Relaxed structures: P-4m2 AlInAs2(112) [zincblende (110)] on P212121 Ag2SiO3(001)

2 cells of AlInAs2(112) on 3 of Ag2SiO3(001), with [11-1] along [110]; the film is strained by +3.3% and −4.9% in the plane and +1.0% along its normal. The learned potential PET-MAD placed the film on the substrate, for up to three pairs of terminations. DFT then relaxed up to 6 Å on each side of the interface, with the rest of the substrate held and the rest of the film rigid, and the same atoms of each slab alone.

The interface (60 Ag, 22 Al, 44 As, 22 In, 90 O and 30 Si atoms), relaxed in r2SCAN+rVV10:
268
Lattice="4.551 6.9975 0 -9.102 6.9975 0 0 0 60.48" pbc="T T F"
O -3.694 5.483 6.646
O 0.857 5.483 6.646
O -3.694 12.48 6.646
Ag -2.323 3.841 6.661
Ag 2.228 3.841 6.661
Ag -2.322 10.839 6.661
Ag 0.026 2.423 8.117
Si -4.275 5.887 8.057
Si 0.276 5.887 8.057
Ag -4.525 9.421 8.117
Ag 0.026 9.421 8.117
Si -4.275 12.885 8.057
O -4.995 7.309 8.269
O -0.444 7.309 8.269
O 4.107 7.309 8.269
O -5.392 4.683 8.45
O -0.841 4.683 8.45
O -5.392 11.68 8.45
O -2.685 3.052 9.325
O 1.866 3.052 9.325
O -3.143 5.716 9.305
O 1.408 5.716 9.305
O -2.685 10.05 9.325
O -3.143 12.713 9.305
Si -2.054 4.51 9.562
Si 2.497 4.51 9.562
Si -2.054 11.508 9.562
Ag -6.361 7.864 9.941
Ag -1.81 7.864 9.941
Ag 2.741 7.864 9.941
O -5.914 4.656 11.028
O -1.363 4.656 11.028
O -5.914 11.653 11.028
Ag 0.061 2.832 11.124
Ag -4.49 9.829 11.124
Ag 0.061 9.829 11.124
Ag -4.591 6.362 11.59
Ag -0.04 6.362 11.59
Ag -4.591 13.36 11.59
O -7.722 8.077 11.758
O -3.171 8.077 11.758
O 1.38 8.077 11.758
Ag -2.722 4.428 12.7
Ag 1.829 4.428 12.7
Ag -2.722 11.425 12.7
Si -7.058 7.981 13.239
Si -2.507 7.981 13.239
Si 2.044 7.981 13.239
O -1.375 2.179 13.358
O -5.926 9.176 13.358
O -1.375 9.176 13.358
O -6.412 6.538 13.508
O -1.861 6.538 13.508
O 2.69 6.538 13.508
O -4.137 3.958 14.231
O 0.414 3.958 14.231
O -4.137 10.956 14.231
O -8.202 8.318 14.381
O -3.651 8.318 14.381
O 0.9 8.318 14.381
Si -0.231 2.515 14.5
Si -4.782 9.513 14.5
Si -0.231 9.513 14.5
Ag -4.997 6.069 15.039
Ag -0.446 6.069 15.039
Ag -4.997 13.066 15.039
O -0.928 2.427 15.969
O -5.479 9.425 15.969
O -0.928 9.425 15.969
Ag -2.374 4.162 16.072
Ag 2.177 4.162 16.072
Ag -2.374 11.16 16.072
Ag -6.728 7.661 16.644
Ag -2.177 7.661 16.644
Ag 2.374 7.661 16.644
O -3.623 5.926 16.747
O 0.928 5.926 16.747
O -3.623 12.924 16.747
Ag 0.446 2.57 17.677
Ag -4.105 9.567 17.677
Ag 0.446 9.567 17.677
Si -4.32 6.014 18.216
Si 0.231 6.014 18.216
Si -4.32 13.012 18.216
O -5.451 4.819 18.334
O -0.9 4.819 18.334
O -5.451 11.816 18.334
O -0.414 0.459 18.485
O -4.965 7.457 18.485
O -0.414 7.457 18.485
O -2.69 3.039 19.207
O 1.861 3.039 19.207
O -2.69 10.037 19.207
O -3.176 5.678 19.358
O 1.375 5.678 19.358
O -3.176 12.675 19.358
Si -2.044 4.482 19.476
Si 2.507 4.482 19.476
Si -2.044 11.48 19.476
Ag -6.38 7.926 20.015
Ag -1.829 7.926 20.015
Ag 2.722 7.926 20.015
O -5.899 4.57 20.945
O -1.348 4.57 20.945
O -5.899 11.568 20.945
Ag 0.098 2.836 21.048
Ag -4.453 9.833 21.048
Ag 0.098 9.833 21.048
Ag -4.649 6.334 21.62
Ag -0.098 6.334 21.62
Ag -4.649 13.332 21.62
O -7.754 8.069 21.723
O -3.203 8.069 21.723
O 1.348 8.069 21.723
Ag -2.722 4.428 22.653
Ag 1.829 4.428 22.653
Ag -2.722 11.425 22.653
Si -7.058 7.981 23.192
Si -2.507 7.981 23.192
Si 2.044 7.981 23.192
O -1.375 2.179 23.311
O -5.926 9.176 23.311
O -1.375 9.176 23.311
O -6.412 6.538 23.461
O -1.861 6.538 23.461
O 2.69 6.538 23.461
O -4.137 3.958 24.184
O 0.414 3.958 24.184
O -4.137 10.956 24.184
O -8.202 8.318 24.334
O -3.651 8.318 24.334
O 0.9 8.318 24.334
Si -0.231 2.515 24.453
Si -4.782 9.513 24.453
Si -0.231 9.513 24.453
Ag -4.997 6.069 24.992
Ag -0.446 6.069 24.992
Ag -4.997 13.066 24.992
O -0.902 2.421 25.928
O -5.482 9.419 25.92
O -0.932 9.473 25.922
Ag -2.333 4.125 25.972
Ag 2.209 4.112 26.079
Ag -2.392 11.215 26.08
O 0.995 5.871 26.634
Ag -6.779 7.583 26.578
Ag -2.228 7.65 26.565
Ag 2.393 7.666 26.6
O -3.634 5.763 26.681
O -3.79 12.898 26.785
Ag -4.094 9.582 27.647
Ag 0.494 9.662 27.642
Ag 0.437 2.502 27.696
Si 0.232 6.053 28.054
O -0.864 4.837 28.211
Si -4.287 5.989 28.152
O -5.003 7.417 28.181
O -0.456 7.492 28.191
Si -4.412 13.064 28.288
O -0.594 0.472 28.542
O -5.375 4.806 28.523
O -5.441 11.803 28.61
O -2.591 3.103 29.24
O -2.659 10.084 29.167
O 1.755 3.142 29.327
O -3.076 5.774 29.277
O 1.333 5.842 29.266
O -3.161 12.812 29.314
Si -1.959 4.569 29.414
Si -2.116 11.559 29.519
Si 2.369 4.605 29.588
Ag -5.906 8.445 29.962
Ag 2.309 8.01 30.109
Ag -0.665 8.467 30.113
O -1.08 4.68 30.796
Ag -0.025 2.548 30.851
Ag -3.391 8.852 30.97
O -1.759 11.663 31.095
O 2.679 4.877 31.166
Ag -4.624 6.473 31.329
As -1.35 7.748 32.39
In -3.15 12.475 32.423
Al -1.313 5.236 32.454
As -8.079 8.058 32.531
Al -5.667 8.63 32.477
As -5.432 11.177 32.513
In 0.95 9.021 32.62
As -3.592 4.599 32.717
As 0 4.321 34.365
In 2.379 5.363 34.527
Al 0.017 1.822 34.611
As -4.616 7.812 34.59
In -2.252 8.921 34.63
As 2.274 8.002 34.652
As -2.302 11.546 34.743
Al -4.535 5.3 34.795
In -1.024 5.324 36.613
As -8.035 7.847 36.629
As -3.411 4.297 36.708
Al 1.153 8.805 36.723
In -5.659 8.89 36.727
As -1.127 7.975 36.793
As -5.71 11.521 36.796
Al -3.433 12.349 36.756
As 2.208 7.845 38.728
As -2.343 11.344 38.728
In 0.033 1.863 38.806
Al 2.293 5.341 38.825
In -4.518 5.361 38.806
Al -2.258 8.84 38.825
As 0.019 4.504 38.904
As -4.532 8.003 38.904
As -1.197 7.858 40.827
As -5.748 11.357 40.827
Al -1.112 5.354 40.924
Al -5.663 8.853 40.924
In 1.179 8.873 40.905
In -3.372 12.372 40.905
As -3.386 4.517 41.003
As -7.937 8.016 41.003
As -0.05 4.372 42.925
As -4.601 7.871 42.925
Al 0.035 1.868 43.022
Al -4.516 5.367 43.022
In 2.326 5.387 43.004
In -2.225 8.886 43.004
As 2.311 8.029 43.102
As -2.24 11.528 43.102
As -3.455 4.385 45.024
As -8.006 7.884 45.024
In -1.079 5.4 45.102
In -5.63 8.899 45.102
Al 1.181 8.879 45.121
Al -3.37 12.377 45.121
As -1.094 8.042 45.201
As -5.645 11.541 45.201
As 2.242 7.897 47.123
As -2.309 11.396 47.123
In 0.067 1.915 47.201
In -4.484 5.413 47.201
Al 2.327 5.393 47.22
Al -2.224 8.892 47.22
As 0.053 4.556 47.3
As -4.498 8.055 47.3
As -1.186 7.932 49.24
As -5.737 11.431 49.24
Al -1.076 5.426 49.297
Al -5.627 8.925 49.297
In 1.195 8.955 49.263
In -3.356 12.453 49.263
As -3.362 4.598 49.417
As -7.914 8.097 49.417
As -0.002 4.419 51.291
As -4.553 7.918 51.291
Al 0.048 1.91 51.482
Al -4.503 5.409 51.482
In 2.385 5.427 51.506
As 2.327 8.083 51.463
In -2.166 8.926 51.506
As -2.224 11.582 51.463
Al 0.868 9.225 53.026
Al -3.683 12.724 53.026
In -1.395 5.692 53.068
In -5.946 9.191 53.068
As -3.671 4.587 53.649
As -8.222 8.086 53.649
As -1.145 8.176 53.843
As -5.696 11.675 53.843

The strained slab of P-4m2 AlInAs2(112) [zincblende (110)] alone (22 Al, 44 As and 22 In atoms), relaxed in r2SCAN+rVV10:
88
Lattice="4.551 6.9975 0 -9.102 6.9975 0 0 0 35.84" pbc="T T F"
As -1.3 7.7 7.098
As -5.851 11.198 7.097
As -3.629 4.538 7.244
As -8.181 8.037 7.244
In 0.835 8.985 7.818
In -3.717 12.483 7.818
Al -1.482 5.407 7.922
Al -6.033 8.905 7.921
In 2.308 5.186 9.38
In -2.243 8.685 9.38
Al 0.02 1.659 9.457
As -0.076 4.168 9.461
Al -4.531 5.158 9.457
As -4.627 7.667 9.46
As 2.287 7.832 9.633
As -2.264 11.331 9.633
As -3.484 4.199 11.511
As -8.035 7.698 11.511
In -1.111 5.251 11.634
In -5.662 8.749 11.634
Al 1.145 8.692 11.646
Al -3.406 12.191 11.646
As -1.155 7.89 11.664
As -5.705 11.389 11.664
As 2.212 7.702 13.624
As -2.339 11.201 13.624
In 0.037 1.72 13.702
In -4.514 5.218 13.702
Al 2.297 5.198 13.721
Al -2.254 8.697 13.721
As 0.023 4.361 13.8
As -4.528 7.86 13.8
As -1.192 7.715 15.723
As -5.743 11.214 15.723
Al -1.107 5.211 15.82
Al -5.659 8.71 15.82
In 1.183 8.73 15.801
In -3.367 12.229 15.801
As -3.382 4.374 15.899
As -7.933 7.873 15.899
As -0.046 4.229 17.822
As -4.597 7.728 17.822
Al 0.039 1.725 17.919
Al -4.512 5.224 17.919
In 2.33 5.244 17.9
In -2.221 8.743 17.9
As 2.315 7.886 17.998
As -2.236 11.385 17.998
As -3.451 4.242 19.92
As -8.002 7.741 19.92
In -1.075 5.257 19.998
Al 1.185 8.736 20.017
In -5.626 8.756 19.998
Al -3.366 12.235 20.017
As -1.09 7.899 20.097
As -5.641 11.398 20.097
As 2.246 7.754 22.019
As -2.305 11.253 22.019
In 0.071 1.772 22.097
Al 2.331 5.25 22.116
In -4.48 5.27 22.097
Al -2.22 8.749 22.116
As 0.057 4.413 22.196
As -4.494 7.912 22.196
As -1.182 7.789 24.137
As -5.733 11.288 24.137
Al -1.072 5.283 24.193
Al -5.623 8.782 24.193
In 1.199 8.812 24.16
In -3.352 12.31 24.16
As -3.358 4.455 24.313
As -7.909 7.954 24.313
As 0.002 4.276 26.187
As -4.549 7.775 26.187
Al 0.052 1.768 26.378
Al -4.499 5.266 26.378
In 2.389 5.284 26.402
As 2.331 7.94 26.359
In -2.162 8.783 26.402
As -2.22 11.439 26.359
Al 0.872 9.082 27.922
Al -3.679 12.581 27.922
In -1.391 5.549 27.964
In -5.942 9.048 27.964
As -3.667 4.444 28.545
As -8.217 7.943 28.545
As -1.141 8.034 28.739
As -5.692 11.532 28.739
